Relaxed point defects in CoNi2AlSi5 (C2/c)

Each is one defect in a periodic cell, named by the atoms that it adds and removes. Nearby atoms may have rearranged, and its site needn't be the most stable one. Unless it was free, the lattice is the bulk crystal's, which may come from another functional.

One Co vacancy (Al8Co7Ni16Si40), relaxed in r2SCAN:
71
Lattice="2.4329 5.3838 -7.2332 2.4329 -5.3838 -7.2332 -14.4663 0 7.2454" pbc="T T T"
Ni 0.111 -0.06 -12.003
Si 1.906 -1.381 -11.434
Si 1.855 1.35 -11.429
Ni 1.211 -2.685 -9.621
Si 3.049 -1.304 -9.063
Al 3.05 1.331 -9.064
Al -2.988 -1.317 -9.044
Ni -1.137 0.043 -8.423
Si 0.662 -4.035 -7.797
Si -5.333 -1.332 -7.839
Si 0.636 -1.318 -7.818
Si 0.661 1.336 -7.841
Si -5.354 1.359 -7.822
Co 2.433 0 -7.233
Si -1.8 -1.353 -6.654
Si -7.81 1.335 -6.603
Si -1.807 1.353 -6.64
Ni 0.014 2.679 -6.058
Ni -0.021 -2.733 -6.046
Ni -6.059 -0.047 -6.045
Si 1.832 -4.022 -5.454
Al 1.863 4.094 -5.55
Si -4.195 -1.374 -5.424
Al 1.816 -1.331 -5.402
Al -4.199 1.326 -5.424
Si 1.817 1.304 -5.404
Si -4.186 4.012 -5.412
Ni -2.331 -0.031 -4.819
Ni -8.364 2.644 -4.805
Si -6.565 -4.029 -4.225
Si -6.575 -1.356 -4.187
Si -0.555 -1.374 -4.229
Si -6.558 1.33 -4.197
Si -0.555 1.357 -4.204
Si -6.582 4.027 -4.202
Co -10.784 0.003 -3.681
Co -4.796 -2.683 -3.612
Co -4.805 2.683 -3.609
Co 1.183 -0.003 -3.54
Si -3.019 -4.027 -3.019
Si -9.046 -1.357 -3.017
Si -3.043 -1.33 -3.024
Si -9.045 1.374 -2.992
Si -3.026 1.356 -3.034
Si -3.036 4.029 -2.996
Ni -1.236 -2.644 -2.416
Ni -7.27 0.031 -2.402
Si -5.415 -4.012 -1.809
Al -5.402 -1.326 -1.797
Si -5.405 1.374 -1.797
Si -11.432 4.022 -1.767
Al -11.464 -4.094 -1.671
Ni -9.615 -2.679 -1.163
Ni -3.541 0.047 -1.176
Ni -9.579 2.733 -1.175
Si -7.793 -1.353 -0.581
Si -1.791 -1.335 -0.618
Si -7.801 1.353 -0.567
Co -6.017 -2.692 0.006
Co -6.017 2.692 0.006
Si -4.246 -1.359 0.601
Si -10.262 -1.336 0.62
Si -10.236 1.318 0.597
Si -4.268 1.332 0.618
Si -10.262 4.035 0.576
Ni -8.464 -0.043 1.202
Al -6.613 1.317 1.823
Ni -10.812 2.685 2.4
Si -11.456 -1.35 4.208
Si -11.507 1.381 4.213
Ni -9.712 0.06 4.782

One Ni vacancy (Al8Co8Ni15Si40), relaxed in r2SCAN:
71
Lattice="2.4329 5.3838 -7.2332 2.4329 -5.3838 -7.2332 -14.4663 0 7.2454" pbc="T T T"
Si 4.231 1.305 -12.666
Si 1.906 -1.354 -11.452
Si 1.853 1.33 -11.424
Si 3.046 -1.318 -9.059
Al -2.976 -1.323 -9.027
Ni -1.122 0.042 -8.418
Si 0.664 -4.025 -7.847
Si -5.349 -1.311 -7.806
Si 0.649 -1.345 -7.815
Si -5.372 1.346 -7.831
Si 0.691 1.333 -7.82
Si 0.65 4.058 -7.817
Co -3.586 -2.681 -7.204
Si -1.786 -1.347 -6.632
Si -1.835 1.342 -6.632
Ni -0.008 -2.738 -6.034
Ni -6.083 -0.014 -6.035
Ni -0.023 2.643 -6.047
Si -4.205 -1.356 -5.407
Al -4.201 1.332 -5.429
Si 1.823 1.302 -5.426
Si -4.182 4.01 -5.422
Al 1.825 4.005 -5.426
Ni -2.349 -0.035 -4.798
Ni -2.339 5.329 -4.798
Si -6.649 1.376 -4.252
Si -6.542 -4.045 -4.201
Si -6.579 -1.35 -4.199
Si -0.552 -1.361 -4.213
Si -0.554 1.321 -4.209
Co -4.79 -2.684 -3.608
Co -10.793 0.018 -3.608
Co -4.876 2.696 -3.633
Si -9.052 1.462 -3.1
Si -9.059 -4.016 -2.996
Si -3.004 -4.026 -3.018
Si -9.036 -1.343 -3.014
Si -3.027 -1.335 -3.002
Si -3.049 1.367 -3.036
Si -9.016 4.019 -3.007
Si -3.071 4.039 -3.022
Ni -7.288 0.09 -2.457
Ni -1.226 -2.653 -2.401
Ni -1.252 2.737 -2.449
Si -5.405 -4.009 -1.812
Al -5.42 -1.299 -1.819
Al -11.416 1.344 -1.771
Si -5.416 1.384 -1.8
Al 0.61 1.354 -1.826
Ni -9.577 -2.651 -1.174
Ni -3.566 0.056 -1.185
Ni -9.56 2.728 -1.175
Si -7.781 -1.307 -0.622
Si -7.798 1.348 -0.564
Co -12.022 -5.361 0.029
Co -6.033 -2.684 -0.023
Co -12.011 -0.052 0.051
Si -10.248 -1.405 0.643
Si -4.24 -1.361 0.583
Si -10.238 1.339 0.597
Si -4.252 1.335 0.611
Si -10.278 4.013 0.605
Si -10.291 -3.963 0.652
Ni -8.475 -0.055 1.204
Al -6.625 1.321 1.826
Al -12.549 -1.473 1.863
Ni -10.788 2.64 2.441
Si -9.076 -1.346 3.016
Co -13.223 -0.038 3.616
Ni -9.696 0.033 4.8
Si -13.857 -1.316 5.46

One Al vacancy (Al7Co8Ni16Si40), relaxed in r2SCAN:
71
Lattice="2.4329 5.3838 -7.2332 2.4329 -5.3838 -7.2332 -14.4663 0 7.2454" pbc="T T T"
Si 4.257 1.273 -12.658
Ni 0.123 -0.025 -12.035
Si 1.907 1.355 -11.43
Co 3.637 -0.031 -10.816
Ni 1.191 2.684 -9.621
Si 3.026 -1.354 -9.005
Al -2.976 -1.331 -9.035
Ni -1.133 0.032 -8.421
Si 0.7 -4.009 -7.804
Si 0.653 -1.368 -7.842
Si -5.354 -1.344 -7.824
Si -5.369 1.339 -7.82
Si 0.669 1.324 -7.797
Si 0.652 4.036 -7.819
Co 2.445 5.353 -7.267
Co -3.559 -2.692 -7.217
Si -1.761 -4.011 -6.607
Si -1.769 -1.352 -6.627
Si -1.834 1.328 -6.626
Ni 0.08 -2.66 -6.003
Ni -6.074 -0.025 -6.036
Ni -0.039 2.661 -6.046
Si -4.206 -1.368 -5.422
Al -4.205 1.325 -5.423
Si 1.825 1.333 -5.425
Si -4.178 4.016 -5.415
Al 1.825 4.019 -5.425
Ni -8.346 -2.723 -4.792
Ni -2.364 -0.054 -4.796
Si -6.551 -4.056 -4.211
Si -0.572 -1.388 -4.187
Si -6.577 -1.349 -4.191
Si -0.563 1.302 -4.234
Si -6.623 1.373 -4.231
Si -0.54 4.009 -4.209
Co 1.25 -0.088 -3.735
Co -4.789 -2.691 -3.605
Co -4.825 2.692 -3.621
Si -3.015 -4.044 -3.018
Si -9.036 -1.348 -3.018
Si -3.022 -1.34 -2.994
Si -3.03 1.348 -3.034
Si -9.084 1.375 -3.034
Si -9.037 4.016 -2.995
Si -3.03 4.04 -3.014
Ni -1.234 2.689 -2.454
Ni -7.251 -5.352 -2.417
Ni -7.277 0.068 -2.438
Al 0.627 1.282 -1.89
Si -5.409 -4.008 -1.802
Al -5.409 -1.304 -1.802
Si -5.409 1.373 -1.802
Al -11.444 1.282 -1.715
Ni -9.575 -2.7 -1.217
Ni -3.54 0.068 -1.166
Ni -9.583 2.689 -1.151
Si -7.795 -1.34 -0.611
Si -7.787 1.348 -0.57
Co -6.028 -2.691 0
Co -12.067 -0.088 0.131
Si -10.291 -4.029 0.593
Si -10.245 -1.388 0.582
Si -4.24 -1.349 0.587
Si -10.254 1.302 0.63
Si -10.277 4.009 0.605
Ni -8.453 -0.054 1.192
Al -6.612 1.325 1.818
Ni -10.897 -2.66 2.399
Si -9.048 -1.352 3.022
Si -11.486 1.324 4.193
Si -13.843 -1.354 5.4

One Si vacancy (Al8Co8Ni16Si39), relaxed in r2SCAN:
71
Lattice="2.4329 5.3838 -7.2332 2.4329 -5.3838 -7.2332 -14.4663 0 7.2454" pbc="T T T"
Si 4.248 1.281 -12.653
Si 1.907 -1.352 -11.437
Si 1.887 1.332 -11.431
Co 3.645 -0.033 -10.858
Si -0.594 -1.334 -10.239
Ni 1.206 -2.649 -9.649
Al -2.961 -1.33 -9.036
Ni -1.113 0.05 -8.415
Si 0.682 -4.038 -7.816
Si 0.656 -1.347 -7.807
Si -5.363 1.343 -7.815
Si 0.701 1.353 -7.826
Si 0.648 4.036 -7.827
Co -3.572 -2.7 -7.22
Si -1.8 -1.35 -6.644
Si -7.822 1.305 -6.604
Si -1.825 1.342 -6.632
Ni -0.041 -2.74 -6.051
Ni -6.024 -0.079 -6.068
Ni -0.02 2.652 -6.039
Si -4.186 -1.386 -5.427
Al -4.195 1.324 -5.434
Si -4.183 4.002 -5.415
Ni -2.344 -0.041 -4.805
Ni -2.33 5.334 -4.801
Ni -8.375 2.571 -4.729
Si -0.554 -1.367 -4.213
Si -6.608 -1.348 -4.207
Si -6.531 1.322 -4.23
Si -0.57 1.34 -4.2
Si -6.605 3.98 -4.17
Co -4.811 -2.68 -3.613
Co 1.203 0.005 -3.614
Co -4.767 2.688 -3.615
Si -3.02 -4.031 -3.033
Si -9.049 -1.364 -3.017
Si -3.04 -1.332 -3.017
Si -3.003 1.352 -3.023
Si -9.039 4.023 -3.002
Ni -7.337 0.091 -2.456
Ni -7.244 -5.333 -2.423
Ni -1.252 -2.66 -2.426
Al -11.425 -4.032 -1.787
Si -5.401 -4.004 -1.806
Si -11.404 -1.318 -1.789
Al -5.455 -1.291 -1.826
Al -11.416 1.337 -1.793
Si -5.436 1.383 -1.816
Si -11.404 4.034 -1.806
Ni -3.572 0.043 -1.19
Ni -9.566 2.707 -1.176
Ni -9.581 -2.679 -1.145
Si -7.795 -1.32 -0.613
Si -7.809 1.342 -0.56
Si -7.772 4.021 -0.626
Co -6.021 -2.674 -0.013
Co -12.023 -0.038 0.042
Co -12.022 5.349 -0.004
Si -4.233 -1.356 0.586
Si -10.232 1.314 0.586
Si -4.261 1.324 0.605
Si -10.264 3.992 0.598
Si -10.29 -1.412 0.66
Ni -8.486 -0.093 1.225
Si -12.637 1.297 1.821
Al -6.634 1.313 1.812
Al -12.623 4.006 1.82
Al -12.633 -1.41 1.856
Ni -10.785 2.617 2.43
Si -8.987 1.318 3.02
Si -11.49 1.343 4.232
